Relaxed crystal structures

ZrMnB4 (Pbam), relaxed in revTPSS:
{"group": "Pbam", "cell": {"a": 5.753, "b": 11.117, "c": 3.264}, "sites": [["Zr", "4g", 0.1272, 0.15, 0], ["Mn", "4g", 0.1308, 0.4114, 0], ["B", "4h", 0.0246, 0.6931, 0.5], ["B", "4h", 0.1139, 0.547, 0.5], ["B", "4h", 0.1349, 0.9679, 0.5], ["B", "4h", 0.2129, 0.8139, 0.5]]}
